Relaxed point defects in AlIn4As4Sb (I-4)

Each is one defect in a periodic cell, named by the atoms that it adds and removes. Nearby atoms may have rearranged, and its site needn't be the most stable one. Unless it was free, the lattice is the bulk crystal's, which may come from another functional.

One As vacancy (Al5As19In20Sb5, charge -1), relaxed in r2SCAN:
49
Lattice="0 9.6425 0 -9.6425 0 0 -4.8213 4.8213 15.2633" pbc="T T T"
In -2.066 5.783 0.092
Al -0.281 0.148 0.218
In -7.47 3.463 0.583
As -0.958 7.793 1.475
Sb -4.768 9.663 1.525
As -2.984 3.863 1.635
As -6.6 5.767 1.658
In -0.851 2.229 2.35
In -6.87 1.386 2.791
In -8.624 6.86 3.017
Al -4.771 4.874 3.066
In -2.77 8.631 3.223
Sb -9.701 4.583 4.291
As -5.702 3.086 4.502
As -3.895 6.649 4.539
As -7.81 8.949 4.47
As -1.742 10.616 4.624
In -5.885 7.705 5.938
In -3.762 2.072 5.962
In -7.679 3.86 6.115
In -1.944 5.752 6.102
Al -9.598 9.669 6.05
As -10.485 7.809 7.468
As -8.721 11.472 7.544
Sb -4.794 9.675 7.599
As -2.988 3.917 7.718
As -6.644 5.767 7.67
Al -4.825 4.824 9.142
In -8.605 6.865 9.088
In -10.664 12.407 9.093
In -12.395 8.601 9.197
In -6.838 10.678 9.25
As -3.912 6.636 10.581
As -5.682 12.637 10.649
Sb -9.687 4.838 10.71
As -7.826 8.755 10.801
As -11.494 10.552 10.809
In -5.791 7.676 12.156
Al -9.671 9.642 12.234
In -13.459 11.646 12.336
In -7.617 13.435 12.277
In -11.733 5.834 12.373
As -10.652 7.872 13.687
As -8.754 11.457 13.652
As -6.686 5.763 13.775
Sb -4.681 9.488 14.005
As -12.781 13.679 14.035
In -8.67 6.905 15.122
In -10.683 12.459 15.209

One As vacancy (Al5As19In20Sb5, charge -3), relaxed in r2SCAN:
49
Lattice="0 9.6425 0 -9.6425 0 0 -4.8213 4.8213 15.2633" pbc="T T T"
In -5.875 7.637 0.019
In -2.029 5.829 0.126
Al -0.153 0.383 0.181
In -7.685 3.194 0.359
As -0.919 7.93 1.429
As -6.669 5.609 1.559
Sb -4.977 9.768 1.624
As -2.862 3.846 1.681
In -10.21 2.134 2.512
In -7.267 1.408 3.005
Al -4.779 4.828 3.005
In -8.618 6.828 2.964
In -2.838 8.681 3.14
Sb -9.695 4.591 4.322
As -5.655 3.043 4.494
As -3.895 6.635 4.473
As -7.79 8.778 4.589
As -1.752 10.554 4.669
In -3.74 2.065 5.98
In -5.868 7.586 5.971
In -7.617 3.861 6.084
In -1.961 5.765 6.076
Al -9.612 9.579 6.068
As -10.528 7.786 7.522
As -8.716 11.453 7.486
Sb -4.78 9.638 7.582
As -2.985 3.933 7.724
As -6.625 5.721 7.731
In -8.606 6.861 9.092
In -10.64 12.405 9.051
Al -4.804 4.838 9.172
In -12.409 8.623 9.248
In -6.822 10.688 9.19
As -3.913 6.652 10.627
As -5.701 12.66 10.61
Sb -9.66 4.815 10.691
As -7.822 8.79 10.751
As -11.472 10.586 10.802
In -5.828 7.726 12.169
Al -9.635 9.68 12.213
In -13.467 11.731 12.286
In -7.602 13.452 12.304
In -11.665 5.863 12.367
As -10.574 7.913 13.632
As -8.75 11.488 13.683
As -6.706 5.799 13.781
Sb -4.697 9.607 13.903
As -12.741 13.708 14.003
In -8.677 6.922 15.196

One As vacancy (Al5As19In20Sb5, charge +2, atomic moments summing to 0.4 μB), relaxed in r2SCAN:
49
Lattice="0 9.6425 0 -9.6425 0 0 -4.8213 4.8213 15.2633" pbc="T T T"
In -2.09 5.798 0.119
As -0.982 7.809 1.483
Sb -4.921 9.701 1.516
As -2.921 3.855 1.674
As -6.576 5.774 1.697
In -10.493 2.715 2.988
In -8.643 6.873 2.981
Al -4.739 4.809 3.082
In -2.872 8.668 3.172
In -6.807 1.064 3.31
As -5.729 3.091 4.545
As -3.914 6.642 4.503
Sb -9.624 4.832 4.59
As -7.873 8.748 4.67
As -1.8 10.543 4.669
In -3.785 2.052 6.017
In -5.846 7.612 6.021
Al -9.659 9.646 6.132
In -2.053 5.843 6.205
In -7.62 3.846 6.258
As -10.534 7.821 7.539
As -8.729 11.454 7.543
Sb -4.809 9.648 7.616
As -3.007 3.91 7.721
As -6.624 5.76 7.749
In -8.624 6.87 9.085
In -10.657 12.421 9.062
Al -4.818 4.813 9.155
In -12.409 8.626 9.223
In -6.847 10.669 9.232
As -3.901 6.63 10.564
As -5.731 12.654 10.6
Sb -9.654 4.821 10.682
As -7.814 8.745 10.766
As -11.436 10.541 10.763
In -5.824 7.587 12.059
In -13.444 11.636 12.086
Al -9.617 9.659 12.184
In -11.711 5.83 12.269
In -7.625 13.428 12.276
As -10.493 7.803 13.598
Sb -4.874 9.613 13.748
As -8.738 11.448 13.659
As -6.679 5.764 13.801
As -12.65 13.528 13.814
Al -5.059 14.077 14.975
In -12.223 8.978 15.131
In -8.625 6.891 15.219
In -10.654 12.428 15.182

One As vacancy (Al5As19In20Sb5, charge -2, atomic moments summing to 0.5 μB), relaxed in r2SCAN:
49
Lattice="0 9.6425 0 -9.6425 0 0 -4.8213 4.8213 15.2633" pbc="T T T"
In -2.059 5.788 0.105
Al -0.262 0.182 0.197
In -7.547 3.447 0.5
As -0.958 7.82 1.472
As -6.603 5.742 1.631
Sb -4.887 9.742 1.594
As -2.906 3.843 1.667
In -10.313 2.169 2.371
In -7.126 1.409 2.865
Al -4.759 4.851 3.045
In -8.618 6.844 3.017
In -2.816 8.658 3.189
Sb -9.685 4.566 4.299
As -5.68 3.057 4.483
As -3.886 6.639 4.518
As -7.79 8.863 4.541
As -1.722 10.593 4.622
In -3.74 2.065 5.947
In -5.881 7.63 5.964
In -7.637 3.846 6.099
In -1.939 5.748 6.088
Al -9.599 9.623 6.058
As -10.501 7.795 7.493
As -8.718 11.459 7.521
Sb -4.779 9.655 7.58
As -2.987 3.917 7.714
As -6.639 5.734 7.707
In -8.605 6.864 9.096
In -10.654 12.407 9.073
Al -4.815 4.826 9.151
In -12.399 8.615 9.217
In -6.822 10.678 9.215
As -3.916 6.644 10.596
As -5.696 12.652 10.625
Sb -9.689 4.833 10.707
As -7.82 8.773 10.781
As -11.488 10.572 10.808
In -5.807 7.689 12.162
Al -9.656 9.662 12.223
In -13.475 11.693 12.307
In -7.621 13.439 12.281
In -11.716 5.86 12.377
As -10.615 7.898 13.667
As -8.758 11.474 13.669
As -6.708 5.773 13.776
Sb -4.693 9.553 13.945
As -12.772 13.699 14.029
In -8.675 6.915 15.166
In -10.677 12.492 15.248

One As vacancy (Al5As19In20Sb5, charge -4, atomic moments summing to 0.5 μB), relaxed in r2SCAN:
49
Lattice="0 9.6425 0 -9.6425 0 0 -4.8213 4.8213 15.2633" pbc="T T T"
In -5.871 7.616 0.01
In -2.031 5.836 0.138
Al -9.615 0.387 0.224
In -7.801 3.163 0.412
As -0.899 7.944 1.411
As -6.72 5.617 1.559
Sb -4.945 9.736 1.617
As -2.944 3.901 1.695
In -10.205 2.283 2.429
In -7.306 1.318 2.918
Al -4.841 4.854 3.003
In -8.641 6.843 2.969
In -2.798 8.697 3.135
Sb -9.704 4.627 4.368
As -5.683 3.011 4.458
As -3.898 6.65 4.47
As -7.795 8.773 4.61
As -1.723 10.607 4.633
In -3.736 2.076 5.946
In -5.871 7.585 5.977
In -7.605 3.853 6.075
In -1.967 5.779 6.093
Al -9.623 9.603 6.059
As -10.528 7.807 7.523
As -8.715 11.459 7.494
Sb -4.78 9.653 7.576
As -2.991 3.929 7.731
As -6.615 5.712 7.737
In -8.604 6.863 9.082
In -10.64 12.404 9.059
Al -4.805 4.829 9.183
In -12.418 8.613 9.239
In -6.825 10.682 9.199
As -3.914 6.643 10.633
As -5.712 12.66 10.613
Sb -9.648 4.819 10.694
As -7.814 8.772 10.76
As -11.457 10.555 10.789
In -5.834 7.69 12.198
Al -9.635 9.649 12.228
In -13.455 11.697 12.245
In -7.59 13.474 12.34
In -11.653 5.863 12.374
As -10.601 7.909 13.677
As -8.745 11.476 13.672
As -6.646 5.779 13.854
Sb -4.708 9.607 13.885
As -12.71 13.644 13.936
In -8.669 6.923 15.215

One interstitial In atom (Al5As20In21Sb5, charge +1), relaxed in r2SCAN:
51
Lattice="0 9.6425 0 -9.6425 0 0 -4.8213 4.8213 15.2633" pbc="T T T"
In -7.563 3.793 0.13
In -2.073 5.845 0.129
Al -9.64 9.638 0.073
As -8.718 1.812 1.449
As -0.912 7.826 1.462
As -3.024 3.898 1.626
As -6.62 5.738 1.631
Sb -4.82 9.634 1.569
In -1.01 2.778 2.94
In -8.628 6.862 2.956
Al -4.822 4.817 3.052
In -6.863 1.01 3.153
In -2.778 8.623 3.158
As -5.747 3.021 4.473
Sb -9.638 4.813 4.539
As -3.904 6.615 4.477
As -1.81 10.559 4.642
As -7.831 8.724 4.652
In -3.798 2.067 5.962
In -5.845 7.564 5.972
Al -9.644 9.647 6.032
In -2.041 5.776 6.147
In -7.595 3.853 6.159
As -10.404 7.746 7.406
As -8.874 11.533 7.428
Sb -4.815 9.636 7.53
As -3.047 3.912 7.712
As -6.599 5.72 7.721
In -8.572 6.83 9.075
In -12.237 8.531 9.05
In -7.032 10.737 9.055
In -10.728 12.445 9.077
Al -4.819 4.817 9.172
As -3.922 6.651 10.609
As -5.72 12.632 10.608
Sb -9.65 4.818 10.686
In -4.81 9.625 10.673
As -7.837 8.743 10.759
As -11.449 10.527 10.766
Al -9.64 9.64 12.206
In -11.663 5.884 12.295
In -5.946 7.435 12.312
In -13.356 11.828 12.309
In -7.627 13.397 12.286
As -10.54 7.852 13.647
As -8.742 11.431 13.648
Sb -4.823 9.63 13.832
As -12.579 13.678 13.943
As -6.714 5.586 13.953
In -8.682 6.856 15.221
In -10.611 12.417 15.216

One interstitial In atom (Al5As20In21Sb5, charge +3), relaxed in r2SCAN:
51
Lattice="0 9.6425 0 -9.6425 0 0 -4.8213 4.8213 15.2633" pbc="T T T"
In -7.567 3.836 0.04
In -2.037 5.853 0.088
As -8.774 1.873 1.364
As -0.92 7.879 1.409
Sb -4.753 9.628 1.492
As -3.01 3.912 1.602
As -6.585 5.741 1.58
In -8.648 6.789 2.793
In -6.879 1.007 2.904
In -1.011 2.822 2.925
Al -4.773 4.884 2.993
In -2.758 8.628 3.148
As -5.726 3.018 4.478
Sb -9.675 4.886 4.549
As -3.876 6.624 4.481
As -1.754 10.571 4.621
As -7.864 8.694 4.689
In -3.644 2.085 6.005
In -5.791 7.489 6.025
In -6.701 10.669 6.06
In -7.658 4.013 6.199
In -2.041 5.864 6.216
Al -9.72 9.65 6.154
As -10.575 7.842 7.57
As -8.738 11.495 7.606
As -3.013 3.948 7.732
Sb -4.716 9.599 7.69
As -6.629 5.77 7.804
In -8.645 6.898 9.1
Al -4.811 4.828 9.18
In -10.752 12.521 9.195
In -6.825 10.672 9.406
In -12.258 8.549 9.457
As -3.921 6.619 10.63
As -5.694 12.694 10.626
Sb -9.601 4.862 10.727
As -7.827 8.718 10.809
As -11.428 10.59 10.836
In -5.832 7.615 12.159
Al -9.6 9.667 12.245
In -13.454 11.701 12.173
In -11.663 5.842 12.332
In -7.573 13.455 12.334
As -10.53 7.851 13.631
As -8.706 11.472 13.651
As -6.627 5.748 13.83
Sb -4.822 9.657 13.75
As -12.645 13.571 13.842
In -8.619 6.878 15.148
In -10.64 12.444 15.136
Al -4.821 4.847 15.232

One interstitial In atom (Al5As20In21Sb5, charge -1), relaxed in r2SCAN:
51
Lattice="0 9.6425 0 -9.6425 0 0 -4.8213 4.8213 15.2633" pbc="T T T"
In -7.637 3.818 0.042
In -2.089 5.835 0.115
Al -0.049 9.663 0.11
As -8.742 1.849 1.426
As -0.926 7.815 1.474
As -3.061 3.887 1.618
As -6.656 5.71 1.605
Sb -4.824 9.614 1.561
In -1.022 2.791 2.925
Al -4.865 4.793 3.039
In -8.628 6.862 2.96
In -6.867 1.033 3.102
In -2.789 8.615 3.165
As -5.787 3.016 4.478
Sb -9.647 4.799 4.535
As -3.942 6.592 4.455
As -7.795 8.751 4.602
As -1.829 10.565 4.619
Al -9.634 9.626 5.947
In -3.842 2.014 5.977
In -5.853 7.565 5.996
In -2.095 5.701 6.112
In -7.639 3.81 6.192
As -10.312 7.646 7.188
As -8.9 11.459 7.418
Sb -4.725 9.555 7.586
As -3.071 3.863 7.727
As -6.601 5.684 7.725
In -8.597 6.833 9.044
In -7.005 10.676 9.037
In -11.98 8.357 9.086
In -10.745 12.377 9.106
Al -4.836 4.768 9.207
As -3.951 6.629 10.596
As -5.751 12.567 10.588
Sb -9.683 4.82 10.662
As -7.861 8.74 10.742
In -4.661 9.624 10.674
As -11.509 10.483 10.798
Al -9.649 9.639 12.165
In -7.636 13.403 12.243
In -11.688 5.894 12.275
In -5.972 7.439 12.271
In -13.273 12.029 12.289
As -10.549 7.864 13.63
As -8.755 11.43 13.622
Sb -4.859 9.719 13.749
As -6.742 5.58 13.956
As -12.575 13.807 14.073
In -8.707 6.837 15.207
In -10.629 12.403 15.206

One interstitial In atom (Al5As20In21Sb5, charge -3), loosely relaxed in r2SCAN:
51
Lattice="0 9.6425 0 -9.6425 0 0 -4.8213 4.8213 15.2633" pbc="T T T"
Al -0.099 0.036 0.047
In -7.681 3.858 0.084
In -2.113 5.875 0.102
As -8.768 1.84 1.404
As -0.959 7.86 1.483
Sb -4.868 9.605 1.535
As -3.076 3.913 1.604
As -6.694 5.734 1.661
In -1.038 2.807 2.925
Al -4.879 4.768 3.046
In -8.665 6.914 3.041
In -6.909 1.018 3.116
In -2.83 8.632 3.202
As -4.008 6.591 4.424
As -5.855 3.002 4.51
Sb -9.74 4.854 4.575
As -1.936 10.66 4.605
As -7.884 8.822 4.71
Al -9.803 9.709 6.031
In -5.814 7.771 6.066
In -7.755 3.781 6.221
In -2.178 5.836 6.181
In -4.063 11.574 6.163
Sb -3.606 9.028 7.208
As -10.374 7.722 7.384
As -6.501 5.667 7.621
As -8.991 11.476 7.551
As -3.158 3.926 7.73
In -6.667 10.559 8.618
In -8.383 6.857 8.958
In -10.83 12.478 9.104
Al -4.857 4.845 9.264
In -11.126 7.98 10.011
In -4.38 9.442 9.988
As -5.845 12.619 10.521
Sb -9.697 4.916 10.643
As -4.019 6.666 10.706
As -7.83 8.847 10.67
As -11.589 10.682 10.897
Al -9.716 9.573 12.117
In -6.04 7.594 12.175
In -3.968 11.859 12.187
In -7.682 13.408 12.217
In -11.735 5.827 12.375
As -8.8 11.406 13.603
As -10.605 7.857 13.693
Sb -4.91 9.679 13.744
As -6.752 5.668 13.865
As -12.726 13.587 13.956
In -8.705 6.845 15.209
In -10.69 12.38 15.171

One interstitial In atom (Al5As20In21Sb5, charge +2, atomic moments summing to 0.6 μB), relaxed in r2SCAN:
51
Lattice="0 9.6425 0 -9.6425 0 0 -4.8213 4.8213 15.2633" pbc="T T T"
In -7.559 3.786 0.112
In -2.083 5.85 0.107
Al -9.637 9.636 0.076
As -8.732 1.819 1.448
As -0.908 7.815 1.45
As -3.012 3.908 1.622
As -6.629 5.725 1.626
Sb -4.819 9.632 1.564
In -1.022 2.773 2.952
In -8.623 6.857 2.958
In -6.861 1.015 3.143
Al -4.819 4.819 3.052
In -2.775 8.616 3.151
As -5.733 3.012 4.474
Sb -9.644 4.814 4.54
As -3.913 6.626 4.481
As -7.82 8.726 4.652
As -1.823 10.549 4.658
In -3.793 2.084 5.988
In -5.854 7.561 5.992
Al -9.638 9.645 6.028
In -7.589 3.857 6.141
In -2.048 5.78 6.138
As -10.399 7.745 7.407
As -8.863 11.536 7.421
Sb -4.808 9.636 7.589
As -3.031 3.923 7.723
As -6.605 5.712 7.724
In -8.568 6.825 9.072
In -12.21 8.51 9.061
In -7.052 10.761 9.079
In -10.722 12.44 9.075
Al -4.819 4.822 9.158
As -3.922 6.659 10.604
As -5.722 12.637 10.605
Sb -9.65 4.817 10.681
In -4.81 9.619 10.675
As -7.826 8.746 10.761
As -11.472 10.523 10.767
Al -9.646 9.637 12.22
In -11.656 5.887 12.296
In -5.962 7.408 12.298
In -13.355 11.863 12.293
In -7.637 13.395 12.293
As -10.533 7.843 13.648
As -8.756 11.433 13.644
Sb -4.824 9.633 13.779
As -12.575 13.678 13.941
As -6.712 5.585 13.955
In -8.677 6.861 15.232
In -10.614 12.41 15.227

One interstitial Al atom (Al6As20In20Sb5, charge +3), relaxed in r2SCAN:
51
Lattice="0 9.6425 0 -9.6425 0 0 -4.8213 4.8213 15.2633" pbc="T T T"
In -2.046 5.831 0.046
In -7.59 3.821 0.052
As -8.748 1.841 1.395
As -0.897 7.813 1.396
Sb -4.824 9.643 1.537
As -3.013 3.915 1.577
As -6.622 5.738 1.581
In -1.044 2.78 2.893
In -8.598 6.873 2.887
Al -4.815 4.828 2.952
In -2.707 8.705 3.063
In -6.938 10.592 3.06
As -5.675 3.048 4.521
Sb -9.632 4.826 4.477
As -3.953 6.602 4.528
As -7.889 8.735 4.642
As -1.748 10.556 4.645
In -5.9 7.773 6.011
In -3.745 11.512 6.008
Al -4.822 4.822 6.094
Al -9.639 9.646 6.105
In -7.767 3.747 6.203
In -11.505 5.902 6.191
As -10.555 7.9 7.564
As -8.728 11.393 7.57
As -3.045 3.961 7.667
As -6.599 5.691 7.684
Sb -4.821 9.644 7.721
In -8.698 6.932 9.136
In -10.595 12.348 9.144
Al -4.819 4.824 9.249
In -12.422 8.599 9.317
In -6.863 10.682 9.319
As -3.91 6.624 10.628
As -5.73 12.664 10.622
Sb -9.644 4.821 10.667
As -7.808 8.739 10.806
As -11.481 10.538 10.813
In -5.833 7.59 12.158
Al -9.639 9.644 12.224
In -13.46 11.696 12.158
In -11.677 5.836 12.319
In -7.602 13.455 12.317
As -10.547 7.831 13.637
As -8.732 11.461 13.632
Sb -4.82 9.642 13.733
As -6.64 5.729 13.838
As -12.646 13.559 13.832
In -10.652 12.428 15.146
Al -4.819 4.825 15.243
In -8.633 6.861 15.155

One interstitial Al atom (Al6As20In20Sb5, charge -1), relaxed in r2SCAN:
51
Lattice="0 9.6425 0 -9.6425 0 0 -4.8213 4.8213 15.2633" pbc="T T T"
In -2.052 5.866 0.037
Al -9.619 9.617 0.009
In -7.622 3.746 0.141
As -0.843 7.791 1.417
As -8.76 1.767 1.47
As -2.992 3.897 1.533
Sb -4.848 9.618 1.541
As -6.626 5.693 1.613
In -1.036 2.81 2.948
Al -4.793 4.74 2.956
In -8.58 6.838 3.018
In -2.764 8.568 3.054
In -6.882 10.618 3.168
As -3.722 6.454 4.324
As -5.734 2.994 4.421
Sb -9.612 4.777 4.612
As -1.957 10.573 4.555
As -7.877 8.776 4.789
In -5.6 7.314 5.926
In -3.837 2.096 5.987
Al -9.929 9.648 6.026
In -7.562 3.669 6.191
In -2.009 5.764 6.229
Al -7.431 9.199 7.237
As -10.81 7.876 7.52
As -8.762 11.332 7.516
Sb -4.874 9.687 7.553
As -6.59 5.556 7.712
As -2.962 3.852 7.767
In -8.469 7.272 8.792
Al -4.784 4.785 9.157
In -10.578 12.444 9.161
In -12.564 8.651 9.321
In -6.785 10.706 9.604
Sb -9.54 5.049 10.492
As -3.963 6.615 10.627
As -11.456 10.56 10.819
As -5.667 12.771 10.75
As -7.902 8.727 11.003
In -11.618 5.82 12.216
In -5.87 7.566 12.209
In -13.4 11.693 12.213
In -7.689 3.906 12.276
Al -9.701 9.653 12.338
As -8.77 11.521 13.64
As -10.611 7.805 13.675
Sb -4.799 9.628 13.76
As -12.605 13.594 13.835
As -6.644 5.699 13.893
In -8.656 6.839 15.167
In -10.678 12.412 15.201

One interstitial Al atom (Al6As20In20Sb5, charge -3), relaxed in r2SCAN:
51
Lattice="0 9.6425 0 -9.6425 0 0 -4.8213 4.8213 15.2633" pbc="T T T"
In -3.872 2.034 0.006
In -7.58 3.835 0.07
In -2.049 5.927 0.075
As -8.798 1.819 1.283
As -0.881 7.888 1.355
As -2.972 3.967 1.604
As -6.619 5.772 1.582
Sb -4.676 9.52 1.588
In -8.717 6.763 2.928
In -6.996 10.395 2.868
In -10.58 2.851 2.973
Al -4.916 4.633 3
In -2.79 8.062 3.356
As -5.88 2.701 4.078
As -1.638 10.36 4.341
As -7.869 8.631 4.63
Sb -9.338 4.694 4.708
As -4.265 5.8 5.081
In -3.612 1.92 5.488
Al -9.632 9.712 6.011
In -11.455 5.888 6.111
In -5.974 7.52 6.16
In -7.024 3.54 6.413
Al -4.363 3.982 6.764
Sb -4.844 9.767 7.403
As -10.648 8.016 7.483
As -8.794 11.506 7.491
As -6.907 5.811 7.93
As -2.659 4.695 8.414
In -8.804 7.101 9.119
In -6.862 10.708 9.129
In -10.675 12.422 9.095
In -2.969 8.679 9.152
Al -4.994 4.997 9.286
As -5.795 12.695 10.582
Sb -9.641 4.901 10.672
As -4.06 6.794 10.694
As -7.883 8.896 10.806
As -11.529 10.537 10.75
In -3.843 11.738 12.079
In -11.714 5.91 12.234
In -5.963 7.724 12.21
Al -9.702 9.722 12.211
In -7.644 13.524 12.304
As -10.549 7.874 13.619
As -8.769 11.506 13.62
As -12.656 13.608 13.746
Sb -4.828 9.718 13.75
As -6.696 5.778 13.852
Al -4.844 4.82 15.16
In -10.67 12.507 15.151

One interstitial Al atom (Al6As20In20Sb5, charge -2, atomic moments summing to 0.5 μB), loosely relaxed in r2SCAN:
51
Lattice="0 9.6425 0 -9.6425 0 0 -4.8213 4.8213 15.2633" pbc="T T T"
In -7.613 3.798 0.052
In -2.081 5.849 0.062
As -8.83 1.786 1.285
As -0.921 7.782 1.413
As -3.008 3.91 1.606
As -6.649 5.717 1.579
Sb -4.808 9.52 1.564
In -7.063 10.42 2.921
In -1.001 2.763 2.95
Al -4.928 4.626 2.995
In -8.699 6.713 2.965
In -2.845 8.267 3.246
As -5.826 2.681 4.116
As -1.681 10.344 4.46
As -7.875 8.606 4.646
Sb -9.371 4.61 4.676
As -4.079 6.153 4.8
In -3.594 2.026 5.621
In -5.91 7.602 6.138
Al -9.593 9.683 6.055
In -11.357 5.85 6.183
In -7.04 3.64 6.313
Al -4.284 4.293 6.616
As -10.64 8.02 7.524
Sb -4.832 9.818 7.473
As -8.715 11.508 7.47
As -6.857 5.85 7.877
As -12.246 4.741 8.468
In -10.644 12.392 9.049
In -8.783 7.089 9.136
Al -4.977 4.991 9.242
In -2.971 8.671 9.196
In -6.875 10.698 9.187
As -5.778 12.706 10.566
Sb -9.65 4.873 10.676
As -4.069 6.764 10.695
As -11.515 10.541 10.749
As -7.879 8.869 10.835
In -3.846 11.726 12.067
In -11.731 5.871 12.249
In -5.959 7.69 12.23
Al -9.713 9.694 12.221
In -7.65 13.496 12.287
As -10.563 7.837 13.626
As -8.778 11.48 13.622
Sb -4.837 9.71 13.743
As -12.692 13.573 13.78
As -6.708 5.732 13.856
In -10.702 12.434 15.14
In -8.7 6.816 15.246
Al -4.892 14.407 15.204

One interstitial Sb atom (Al5As20In20Sb6, charge +1), loosely relaxed in r2SCAN:
51
Lattice="0 9.6425 0 -9.6425 0 0 -4.8213 4.8213 15.2633" pbc="T T T"
In -2.046 5.827 0.013
Al -9.62 9.581 0.047
In -7.674 3.765 0.145
As -0.906 7.769 1.393
As -8.749 1.762 1.454
As -2.998 3.898 1.524
Sb -4.857 9.63 1.501
As -6.64 5.706 1.58
In -1.038 2.769 2.895
Al -4.807 4.77 2.929
In -8.637 6.823 2.899
In -2.826 8.552 3.022
In -6.889 10.586 3.136
As -5.729 3.001 4.367
As -3.846 6.511 4.359
Sb -9.691 4.829 4.507
As -1.911 10.514 4.484
As -7.871 8.659 4.629
In -5.771 7.471 5.819
In -3.752 2.163 5.857
Al -9.801 9.621 5.9
In -7.535 3.949 6.01
In -2.037 5.848 6.181
As -8.957 11.613 7.091
Sb -4.647 9.597 7.291
As -10.679 7.908 7.505
As -2.972 3.884 7.695
As -6.608 5.749 7.681
Sb -7.355 9.747 7.952
In -8.596 7.064 8.968
Al -4.815 4.781 9.072
In -10.587 12.404 9.056
In -12.531 8.634 9.291
In -6.79 10.581 10.439
Sb -9.561 4.873 10.582
As -3.919 6.557 10.575
As -11.402 10.53 10.759
As -5.592 12.805 10.816
As -7.928 8.38 11.252
In -11.626 5.785 12.243
In -13.288 11.69 12.217
In -5.712 7.397 12.307
Al -9.742 9.589 12.359
In -7.648 13.529 12.368
As -8.766 11.463 13.629
As -10.677 7.784 13.703
Sb -4.797 9.625 13.711
As -12.604 13.585 13.861
As -6.65 5.659 13.992
In -8.692 6.867 15.162
In -10.664 12.412 15.189

One interstitial Sb atom (Al5As20In20Sb6, charge +3), relaxed in r2SCAN:
51
Lattice="0 9.6425 0 -9.6425 0 0 -4.8213 4.8213 15.2633" pbc="T T T"
In -7.541 3.767 0.119
In -2.107 5.841 0.113
Al -9.63 9.607 0.079
As -8.727 1.802 1.429
As -0.902 7.792 1.449
As -3.02 3.892 1.616
As -6.634 5.72 1.618
Sb -4.84 9.609 1.574
In -1.023 2.754 2.928
Al -4.826 4.804 3.043
In -8.624 6.844 2.951
In -6.874 1.008 3.14
In -2.779 8.594 3.134
As -5.743 2.999 4.465
Sb -9.649 4.796 4.505
As -3.909 6.609 4.47
As -7.824 8.718 4.641
As -1.837 10.535 4.627
In -3.784 2.091 5.963
In -5.861 7.53 5.951
Al -9.652 9.642 5.993
In -7.602 3.858 6.105
In -2.039 5.754 6.113
As -10.356 7.719 7.364
As -8.934 11.561 7.374
Sb -4.828 9.623 7.545
As -3.049 3.928 7.714
As -6.613 5.695 7.693
In -12.165 8.521 8.968
In -7.089 10.814 8.964
Al -4.841 4.822 9.127
In -8.531 6.828 9.057
In -10.762 12.44 9.075
As -3.936 6.706 10.602
Sb -4.884 9.507 10.646
As -5.725 12.595 10.584
Sb -9.658 4.827 10.659
As -7.755 8.779 10.74
As -11.494 10.478 10.752
Al -9.63 9.644 12.231
In -11.634 5.912 12.303
In -13.357 11.847 12.309
In -7.666 13.359 12.266
In -5.973 7.339 12.439
As -10.507 7.846 13.643
As -8.774 11.435 13.648
Sb -4.821 9.63 13.8
As -12.578 13.687 13.915
As -6.759 5.493 13.998
In -10.635 12.41 15.222
In -8.7 6.838 15.26

One interstitial Sb atom (Al5As20In20Sb6, charge -1), loosely relaxed in r2SCAN:
51
Lattice="0 9.6425 0 -9.6425 0 0 -4.8213 4.8213 15.2633" pbc="T T T"
In -7.437 3.835 0.054
In -2.008 5.805 0.077
As -7.565 1.262 0.905
Sb -0.364 2.5 0.957
As -0.858 7.832 1.416
As -6.637 5.791 1.622
Sb -4.682 9.591 1.572
As -3.136 3.979 1.677
In -8.634 6.862 2.947
Al -4.893 4.892 3.081
In -2.671 8.581 3.155
In -6.706 10.627 3.307
In -1.295 2.842 3.415
As -3.907 6.648 4.52
As -5.737 3.078 4.559
Sb -9.649 4.917 4.695
As -7.867 8.72 4.705
As -1.919 10.444 4.883
In -5.852 7.604 6.019
In -3.901 2.039 6.129
Al -9.642 9.625 6.175
In -7.615 3.829 6.256
In -2.065 5.891 6.263
As -8.721 11.45 7.542
As -10.536 7.838 7.609
As -3.02 3.922 7.735
As -6.616 5.753 7.744
Sb -4.832 9.59 7.68
In -10.675 12.401 9.033
In -8.612 6.841 9.108
Al -4.813 4.841 9.162
In -6.866 10.629 9.231
In -12.411 8.606 9.297
As -5.746 12.648 10.49
Sb -9.705 4.795 10.638
As -3.901 6.618 10.618
As -11.408 10.54 10.743
As -7.783 8.722 10.764
In -3.811 11.672 11.984
In -5.83 7.574 12.163
Al -9.575 9.641 12.157
In -7.645 13.39 12.167
In -11.667 5.835 12.339
As -10.417 7.848 13.562
As -8.709 11.43 13.617
As -6.672 5.592 13.708
Sb -4.741 9.676 13.673
As -12.691 13.484 13.733
In -10.644 12.468 15.123
In -8.55 6.83 15.179
Al -4.818 4.837 15.251

One interstitial Sb atom (Al5As20In20Sb6, charge -3), relaxed in r2SCAN:
51
Lattice="0 9.6425 0 -9.6425 0 0 -4.8213 4.8213 15.2633" pbc="T T T"
In -1.934 5.895 0.041
In -7.547 3.784 0.145
As -8.782 1.824 1.423
As -0.831 7.886 1.407
As -3.052 4.052 1.489
Sb -4.933 9.729 1.644
As -6.594 5.712 1.661
In -1.149 2.855 2.864
In -8.609 6.815 2.977
In -2.711 8.761 3.084
Al -4.83 4.776 3.171
In -7.343 1.257 3.594
As -4.91 2.302 3.59
As -3.831 6.761 4.395
Sb -9.874 4.889 4.539
As -1.689 10.596 4.691
As -7.818 8.573 4.756
In -8.193 2.979 5.565
Sb -5.801 4.227 5.737
In -3.761 2.095 6.018
In -5.746 7.575 6.045
Al -9.617 9.557 6.133
In -2.157 5.896 6.235
As -10.632 7.841 7.591
Sb -4.788 9.709 7.633
As -8.86 11.309 7.715
As -2.929 3.926 7.826
As -6.589 5.84 7.855
In -8.595 7.025 9.06
Al -4.762 4.926 9.182
In -10.614 12.516 9.203
In -12.427 8.728 9.308
In -6.797 10.752 9.252
As -5.669 12.74 10.616
Sb -9.554 4.948 10.716
As -3.847 6.693 10.654
As -7.795 8.837 10.818
As -11.415 10.613 10.865
In -5.817 7.647 12.137
In -13.412 11.752 12.168
In -11.626 5.874 12.34
Al -9.604 9.687 12.258
In -7.552 13.524 12.309
As -8.653 11.496 13.615
As -10.5 7.864 13.667
Sb -4.724 9.666 13.734
As -6.58 5.775 13.85
As -12.558 13.576 13.87
Al -14.401 4.852 15.237
In -8.614 6.827 15.227
In -10.507 12.438 15.252
